SiRu2O6 (P-31m)

This crystal was derived from PbMn2O6 (P-31m; itself a constructed crystal) by replacing Mn by Ru, then replacing Pb by Si.

The geometry is from r2SCAN (our DFT code, 500 eV cutoff) under symmetry constraints. Single-point runs followed with PBEsol+SOC (VASP). Values from the hybrid HSE06 (our DFT code) and PBEsol (our DFT code) follow a separate relaxation.

Computing times, on virtual CPUs of a shared AMD EPYC server
Method | k-points | One run
r2SCAN (our DFT code) | 8×8×7 | 56 s on 1 CPU
PBEsol (our DFT code) | 8×8×7 | 40 s on 1 CPU
PBEsol+SOC (VASP) | 8×8×7 | not given
SCAN (VASP) | 8×8×7 | not given
HSEsol (our DFT code) | 8×8×7 | 47 s on 8 CPUs
HSE06 (our DFT code) | 8×8×7 | 61 s on 8 CPUs
PBEsol+DMFT (w2dynamics) | 10×10×10 | not given
One run is the wall time to compute the 9-atom cell from scratch, at fixed geometry with those k-points, plus any analysis of its bands, orbitals and charges, which differs between methods. DMFT's k-points and times are for primitive cells, which can have fewer atoms, and one run covers its bands and all the iterations of its loop.

r2SCAN tends to overstate a metal's moments. HSE06 tends to make a metal's bands too wide and its moments too large, so a GGA is often nearer to measurement. The density of states is a broadened average over interpolated bands, and can be 20% or more from the value at the Fermi level itself. The spins were started parallel, and another order may lie lower. A review of the runs doubts the density of states, spin moment per atom and formation energy from SCAN (VASP), as the run may have ended in a false, metastable or unconverged electronic or spin state.

The crystal is trigonal, P-31m (No. 162), with a = 4.688 Å, c = 4.322 Å. Its sites are O 6k (0, 0.3137, 0.231); Ru 2d (1/3, 2/3, 1/2); Si 1a (0, 0, 0).

Property | Method and value
Formation energy (eV/atom) | r2SCAN gives −1.589
Spin moment per atom (μB) | r2SCAN gives 0.22, HSE06 gives 0.44, PBEsol gives 0.08, PBEsol+SOC gives 0.11
Volume per atom (Å³) | r2SCAN gives 9.14
Density of states at E_F (states/eV per atom) | r2SCAN gives 0.37, HSE06 gives 0.13, PBEsol gives 0.72, PBEsol+SOC gives 0.67
Highest phonon at Γ (cm⁻¹) | r2SCAN gives 844

It has no band gap in r2SCAN, and the states at the Fermi level are mainly Ru d and O p. It has none in HSEsol or HSE06 either. Dynamical mean-field theory (PBEsol+DMFT in w2dynamics; U = 4.8 eV and J = 0.62 eV on Ru d; a static U of 8 eV on O p) describes the paramagnet at 600 K. Such results depend on U and J, and some true Mott insulators stay metals. The paramagnet is a metal whose quasiparticles are damped, so its mass enhancement is rough. It has a mass enhancement of 1.6 and no large unscreened d moment.

At 0 K, r2SCAN finds no imaginary vibration at the zone centre, though PBEsol finds a vibration that is very soft or unstable.